Relaxed point defects in Pb2Ti3O8 (C2/m)

Each is one defect in a periodic cell, named by the atoms that it adds and removes. Nearby atoms may have rearranged, and its site needn't be the most stable one. Unless it was free, the lattice is the bulk crystal's, which may come from another functional.

Pb in place of one Ti atom (O40Pb11Ti14, charge -2), loosely relaxed in r2SCAN+rVV10:
65
Lattice="-7.8604 -2.9997 4.7953 2.5996 -2.9997 9.6759 -6.1068 8.9991 -0.0285" pbc="T T T"
O -5.735 2.922 1.906
O -5.707 5.844 2.198
Ti -6.992 4.511 2.372
Ti -6.964 7.372 2.399
O -2.16 3.307 2.62
O -8.275 5.879 2.606
O -2.078 -0.201 2.983
Pb -3.94 2.995 3.993
Pb -10.089 6.099 4.016
O -6.53 4.313 4.245
O -0.322 -1.438 4.294
O -6.595 1.641 4.291
O -6.849 -1.66 4.354
Ti -1.601 -0.029 4.847
Ti -7.888 3.047 4.799
O -2.955 1.316 5.303
O -9.194 4.446 5.269
O -3.055 4.679 5.254
O -2.923 -1.401 5.376
O -9.117 1.713 5.36
Pb -5.582 0.035 5.525
Pb -11.777 3.08 5.559
Pb -5.58 5.909 5.616
O -7.384 -3.516 6.491
O -7.479 3.257 6.695
O -1.346 -0.016 6.831
Pb -8.397 -1.329 7.095
Ti -2.617 4.414 7.135
O -7.433 6.059 7.086
Ti -2.594 -1.527 7.248
O -7.084 0.682 7.155
Ti -2.636 1.53 7.21
Ti -8.745 4.651 7.208
Ti -8.71 1.613 7.264
O -3.913 2.947 7.259
O -3.895 -2.911 7.388
O -3.938 5.869 7.611
O -3.871 0.01 7.717
O -9.983 3.178 7.704
Pb -5.828 2.824 8.706
Pb -5.782 -3.023 8.839
Pb 0.259 0.073 8.868
O -2.244 1.397 9.137
O -8.319 4.476 9.12
O -2.154 -1.332 9.171
O -8.33 1.794 9.186
O -8.085 -1.761 9.44
Ti -3.763 5.794 9.531
Ti -9.616 3.137 9.639
Ti -3.483 -0.028 9.668
O 0.944 -1.903 9.792
O -4.808 -1.403 10.165
O -4.811 1.307 10.159
O -11 4.395 10.176
O -5.026 4.495 10.15
Pb -1.154 -2.992 10.534
Pb -7.312 0.087 10.49
O -9.29 3.031 11.564
O -9.216 -0.025 11.827
O -3.194 -3.064 12.032
Ti -4.415 -1.588 12.073
Ti -4.471 -4.455 12.156
O -5.728 -2.999 12.217
O -5.669 -0.05 12.547
O -10.167 1.55 13.792

Pb in place of one Ti atom (O40Pb11Ti14, charge -1, atomic moments summing to 0.9 μB), loosely relaxed in r2SCAN+rVV10:
65
Lattice="-7.8604 -2.9997 4.7953 2.5996 -2.9997 9.6759 -6.1068 8.9991 -0.0285" pbc="T T T"
O -5.725 2.949 1.904
O -5.714 5.912 2.186
Ti -6.98 4.525 2.371
Ti -6.974 7.398 2.402
O -2.268 3.303 2.563
O -8.26 5.909 2.588
O -2.172 -0.22 2.984
Pb -4.017 2.995 4.028
Pb -10.096 6.059 4.004
O -6.749 -1.655 4.321
O -0.359 -1.422 4.293
O -6.584 1.633 4.29
O -6.518 4.333 4.254
Ti -7.86 3.032 4.79
Ti -1.677 -0.057 4.866
O -2.978 1.319 5.314
O -9.152 1.72 5.323
O -9.145 4.443 5.289
O -3.047 4.665 5.282
O -2.957 -1.415 5.386
Pb -5.586 0.001 5.526
Pb -11.734 3.045 5.56
Pb -5.57 5.949 5.617
O -7.417 -3.317 6.578
O -7.472 3.151 6.705
O -1.351 -0.018 6.801
O -7.252 0.413 7.062
Ti -2.624 4.419 7.148
O -7.42 6.042 7.09
Pb -8.629 -1.375 7.159
Ti -2.637 1.538 7.219
Ti -8.763 1.586 7.223
Ti -8.709 4.618 7.201
Ti -2.594 -1.544 7.276
O -3.909 2.966 7.299
O -3.868 -2.95 7.427
O -3.921 5.904 7.643
O -3.867 0.004 7.722
O -9.968 3.147 7.699
Pb -5.782 -3.015 8.837
Pb 0.294 0.078 8.834
Pb -5.811 2.887 8.764
O -2.228 1.393 9.13
O -8.335 1.718 9.131
O -8.27 4.409 9.121
O -2.158 -1.33 9.167
O -8.154 -1.725 9.339
Ti -3.648 5.844 9.549
Ti -9.591 3.092 9.639
Ti -3.49 -0.011 9.663
O 1.068 -1.787 9.926
O -4.954 4.552 10.145
O -4.8 -1.383 10.165
O -4.801 1.331 10.163
O -10.948 4.385 10.157
Pb -1.181 -2.992 10.514
Pb -7.33 0.069 10.474
O -9.262 3.02 11.554
O -9.222 -0.017 11.84
O -3.162 -3.037 11.979
Ti -4.426 -4.442 12.121
Ti -4.405 -1.567 12.068
O -5.689 -2.998 12.202
O -5.648 -0.026 12.546
O -10.139 1.572 13.84
